Relaxed surfaces of FeNi2Pd3 (Cmmm)

Miller indices refer to the conventional cell with roughly a = 3.8 Å, b = 11.5 Å, c = 3.6 Å. A slab's termination, or an adsorbate's site, needn't be the most stable one. Unless it was free, the lattice is the bulk crystal's, which may come from another functional.

A (131) slab (5 Fe, 10 Ni and 15 Pd atoms, net moment 30.6 μB), relaxed in r2SCAN:
30
Lattice="5.2666 0 0 1.115 6.9283 0 0 0 22.9641" pbc="T T F"
Pd 5.377 1.609 7.136
Pd 4.015 3.933 7.125
Ni 2.787 1.663 7.244
Pd 2.611 6.246 7.155
Fe 1.425 3.964 7.274
Ni 5.292 6.244 7.256
Ni 0.258 0.123 9.303
Pd 1.507 2.418 9.329
Fe 4.143 2.42 9.261
Ni 2.737 4.72 9.267
Pd 2.877 0.101 9.35
Pd 5.362 4.724 9.364
Fe 1.653 0.939 11.482
Pd 4.286 0.939 11.482
Ni 5.547 3.21 11.457
Pd 2.909 3.262 11.476
Pd 1.511 5.544 11.488
Ni 4.141 5.596 11.507
Pd 0.429 1.777 13.614
Pd 4.325 4.082 13.6
Pd 2.913 6.388 13.635
Ni 3.047 1.755 13.661
Ni 1.684 4.086 13.697
Fe 5.545 6.387 13.703
Ni 0.518 0.215 15.72
Ni 4.395 2.562 15.708
Fe 2.996 4.842 15.69
Pd 3.195 0.269 15.828
Pd 1.809 2.56 15.809
Pd 5.672 4.873 15.839

A (010) slab (2 Fe, 4 Ni and 6 Pd atoms, net moment 12 μB), relaxed in r2SCAN:
12
Lattice="3.6277 0 0 0 3.8179 0 0 0 23.7962" pbc="T T F"
Pd 1.814 0 7.13
Ni 0 1.909 7.308
Fe 0 0 8.997
Pd 1.814 1.909 9.059
Ni 0 1.909 10.927
Pd 1.814 0 10.963
Pd 1.814 1.909 12.833
Ni 0 0 12.869
Pd 1.814 0 14.737
Fe 0 1.909 14.799
Ni 0 0 16.488
Pd 1.814 1.909 16.666

A (151) slab (6 Fe, 12 Ni and 18 Pd atoms, net moment 36.2 μB), relaxed in r2SCAN:
36
Lattice="5.2666 0 0 -1.6527 8.6987 0 0 0 24.0556" pbc="T T F"
Pd 3.984 5.177 7.229
Ni 1.339 5.408 7.335
Pd 2.677 7.513 7.676
Fe 0.037 7.43 7.848
Pd 2.859 0.969 8.31
Ni 0.278 1.011 8.404
Pd 1.544 3.238 8.735
Ni 4.218 3.171 8.917
Fe 2.733 5.515 9.42
Pd 0.097 5.407 9.504
Ni 1.363 7.67 9.964
Pd -1.274 7.709 10.05
Pd 4.221 1.211 10.643
Ni 1.615 1.29 10.571
Fe 0.301 3.405 11.113
Pd 2.897 3.501 11.144
Ni 4.132 5.731 11.716
Pd 1.499 5.714 11.762
Ni 2.788 7.947 12.339
Pd 0.154 7.964 12.294
Pd 0.409 1.477 12.912
Fe 3.004 1.574 12.942
Pd 4.352 3.767 13.412
Ni 1.691 3.689 13.484
Pd 2.926 5.968 14.005
Ni 0.29 6.007 14.091
Fe -1.08 8.162 14.635
Pd 1.555 8.271 14.552
Ni 4.354 1.808 15.139
Pd 1.762 1.741 15.32
Pd 0.446 4.01 15.745
Ni 3.027 3.968 15.651
Fe 1.615 6.247 16.207
Pd -1.024 6.165 16.38
Ni 0.314 8.27 16.721
Pd 2.935 8.501 16.826

A (111) slab (4 Fe, 8 Ni and 12 Pd atoms, net moment 24.6 μB), relaxed in r2SCAN:
24
Lattice="5.2666 0 0 -1.3839 5.8455 0 0 0 23.69" pbc="T T F"
Pd 3.971 1.557 7.204
Ni 1.467 1.457 7.353
Pd 4.008 5.211 7.938
Fe 1.448 5.296 8.11
Pd 0.158 3.125 8.799
Ni 2.769 3.121 8.837
Ni 4.105 0.954 9.664
Pd 1.465 0.96 9.782
Fe 4.121 4.621 10.483
Pd 1.506 4.637 10.588
Ni 0.233 2.571 11.4
Pd 2.871 2.497 11.477
Pd 4.318 0.391 12.213
Ni 1.689 0.317 12.29
Pd -0.968 4.096 13.102
Fe 1.684 4.112 13.207
Pd 0.457 1.927 13.908
Ni 3.084 1.934 14.026
Pd 0.38 5.608 14.891
Ni 3.035 5.612 14.853
Fe 4.357 3.437 15.58
Pd 1.796 3.522 15.752
Ni 0.455 1.431 16.337
Pd 3.217 1.331 16.486
